Relaxed surfaces of AgYSb (F-43m)

Miller indices refer to the conventional cell with roughly a = 6.7 Å. A slab's termination, or an adsorbate's site, needn't be the most stable one. Unless it was free, the lattice is the bulk crystal's, which may come from another functional.

A (110) slab (7 Ag, 7 Sb and 7 Y atoms), relaxed in r2SCAN+rVV10:
21
Lattice="4.7367 0 0 0 6.6987 0 0 0 29.5102" pbc="T T F"
Ag 0 6.547 6.826
Sb 2.368 4.727 7.571
Y 2.368 1.446 7.84
Y 0 5.283 9.495
Sb 0 1.755 10.081
Ag 2.368 3.442 10.12
Ag 0 6.63 12.194
Sb 2.368 5.092 12.364
Y 2.368 1.668 12.517
Sb 0 1.761 14.755
Ag 2.368 3.538 14.755
Y 0 5.24 14.755
Y 2.368 1.668 16.993
Sb 2.368 5.092 17.146
Ag 0 6.63 17.316
Sb 0 1.755 19.429
Ag 2.368 3.442 19.39
Y 0 5.283 20.016
Y 2.368 1.446 21.67
Sb 2.368 4.727 21.939
Ag 0 6.547 22.684

A (111) slab (4 Ag, 4 Sb and 4 Y atoms), relaxed in r2SCAN+rVV10 with the first 6 atoms held:
12
Lattice="4.7367 0 0 -2.3684 4.1021 0 0 0 28.8363" pbc="T T F"
Y 0 0 11.518
Ag 0 2.735 12.484
Sb 2.368 1.367 13.451
Y 0 2.735 15.385
Ag 2.368 1.367 16.352
Sb 0 0 17.319
Y 2.368 1.367 8.009
Ag 0 0 8.395
Sb 0 2.735 9.684
Y 2.368 1.367 19.371
Sb 0 2.735 20.869
Ag 0 0 21.128

A (311) slab (8 Ag, 8 Sb and 8 Y atoms), relaxed in r2SCAN+rVV10 with the first 10 atoms held:
24
Lattice="4.7367 0 0 -2.3684 7.855 0 0 0 30.953" pbc="T T F"
Sb 2.368 3.57 12.699
Ag 2.368 0.714 13.204
Y 0 5.713 13.709
Sb 0 0 14.719
Ag 2.368 4.999 15.224
Y 2.368 2.142 15.729
Sb 0 4.285 16.739
Ag 0 1.428 17.244
Y 2.368 6.427 17.749
Sb 2.368 0.714 18.759
Ag 2.368 7.161 7.503
Y 2.368 1.024 8.368
Sb 0 2.957 8.739
Y 2.368 5.072 9.674
Sb 0 7.013 10.727
Ag 0 4.112 11.278
Y 0 1.096 11.429
Ag 0 5.421 19.285
Y 0 2.49 20.043
Sb 2.368 4.901 20.744
Y 0 7.437 21.511
Ag 2.368 2.567 22.226
Sb 0 1.275 22.942
Ag 2.368 6.361 23.057

A (211) slab (10 Ag, 10 Sb and 10 Y atoms), relaxed in r2SCAN+rVV10 with the first 9 atoms held:
30
Lattice="4.7367 0 0 0 11.6026 0 0 0 28.9737" pbc="T T F"
Ag 2.368 0 13.119
Sb 2.368 2.901 13.119
Y 2.368 8.702 13.119
Y 0 4.834 14.487
Ag 0 7.735 14.487
Sb 0 10.636 14.487
Y 2.368 0.967 15.854
Ag 2.368 3.868 15.854
Sb 2.368 6.768 15.854
Ag 0 11.111 7.22
Y 2.368 1.027 8.373
Sb 0 2.886 9.064
Y 0 8.978 9.338
Y 2.368 4.625 10.243
Ag 2.368 7.511 10.184
Sb 2.368 10.562 10.525
Y 0 0.82 11.528
Sb 0 6.758 11.749
Ag 0 3.828 11.788
Sb 0 2.998 17.135
Ag 0 11.38 17.185
Y 0 8.362 17.387
Sb 2.368 10.585 18.522
Y 2.368 4.91 18.713
Ag 2.368 8.017 19.507
Y 0 1.429 19.655
Sb 0 6.71 19.936
Ag 0 4.212 20.934
Ag 2.368 0.096 21.002
Sb 2.368 2.845 21.209

A (331) slab (10 Ag, 10 Sb and 10 Y atoms), relaxed in r2SCAN+rVV10 with the first 12 atoms held:
30
Lattice="4.7367 0 0 2.3684 10.3235 0 0 0 29.8996" pbc="T T F"
Y 2.368 2.717 12.26
Ag 4.737 1.087 12.645
Sb 4.737 9.78 13.029
Y 4.737 6.52 13.797
Ag 2.368 4.89 14.181
Sb 4.737 3.26 14.566
Y 0 0 15.334
Ag 4.737 8.693 15.718
Sb 2.368 7.063 16.102
Y 2.368 3.803 16.871
Ag 4.737 2.173 17.255
Sb 2.368 0.543 17.639
Ag 2.37 9.881 7.369
Y 2.37 1.204 8.071
Sb 4.74 8.433 8.457
Ag 2.37 3.835 9.324
Y 4.738 5.445 9.329
Sb 4.738 2.187 10.037
Y 2.372 9.378 10.388
Ag 4.741 7.708 11.182
Sb 2.37 5.971 11.517
Y 4.736 7.871 18.551
Ag 2.367 6.057 18.702
Sb 4.735 4.356 19.112
Y 4.735 0.798 20.007
Sb 2.367 7.894 20.811
Y 2.367 4.599 21.291
Ag 4.735 9.268 21.264
Sb 2.366 1.578 21.931
Ag 4.735 3.075 22.272

A (210) slab (20 Ag, 20 Sb and 20 Y atoms), relaxed in r2SCAN+rVV10:
60
Lattice="6.6987 0 0 0 14.9788 0 0 0 30.2788" pbc="T T F"
Sb 1.493 7.001 7.976
Ag 3.541 11.994 8.011
Ag 5.116 14.298 8.028
Y 1.627 14.29 8.355
Ag 0.314 4.52 8.458
Ag 4.064 7.267 8.935
Sb 1.799 2.207 9.123
Sb 5.169 9.85 9.156
Y 1.849 9.637 9.327
Y 5.316 1.935 9.488
Sb 5.134 5.089 10.557
Y 1.978 5.583 10.595
Y 4.918 12.89 10.561
Sb 1.566 12.655 10.842
Ag 3.262 2.996 11.367
Ag 6.53 10.458 11.498
Y 4.806 8.081 11.823
Y 1.487 0.661 11.963
Sb 5.015 0.669 12.224
Sb 1.653 8.272 12.185
Ag 6.698 6.002 12.78
Ag 3.28 13.509 13.006
Y 5.087 3.645 13.541
Sb 1.69 3.752 13.604
Y 1.637 11.216 13.664
Sb 4.984 11.279 13.693
Ag 3.402 8.979 14.317
Ag 0.131 1.496 14.464
Sb 5.027 6.737 15.004
Y 1.706 6.689 15.1
Y 5.055 14.281 15.178
Sb 1.678 14.234 15.275
Ag 3.48 4.496 15.815
Ag 0.052 11.991 15.962
Sb 1.634 9.691 16.586
Y 4.987 9.754 16.615
Sb 5.04 2.24 16.675
Y 1.737 2.347 16.738
Ag 6.629 7.461 17.273
Ag 3.349 14.968 17.499
Sb 1.666 5.322 18.055
Sb 5.002 12.699 18.094
Y 4.836 5.33 18.316
Y 1.456 12.89 18.455
Ag 3.18 10.512 18.78
Ag 6.611 2.995 18.912
Sb 4.915 8.315 19.437
Y 5.327 0.408 19.684
Sb 1.785 0.902 19.722
Y 1.569 8.08 19.718
Y 1.967 4.057 20.79
Y 5.198 11.334 20.952
Sb 1.819 11.121 21.122
Sb 5.148 3.784 21.156
Ag 0.715 13.703 21.344
Ag 3.664 1.471 21.821
Y 4.976 6.681 21.924
Ag 1.767 6.672 22.251
Ag 0.192 8.976 22.268
Sb 4.842 13.969 22.303
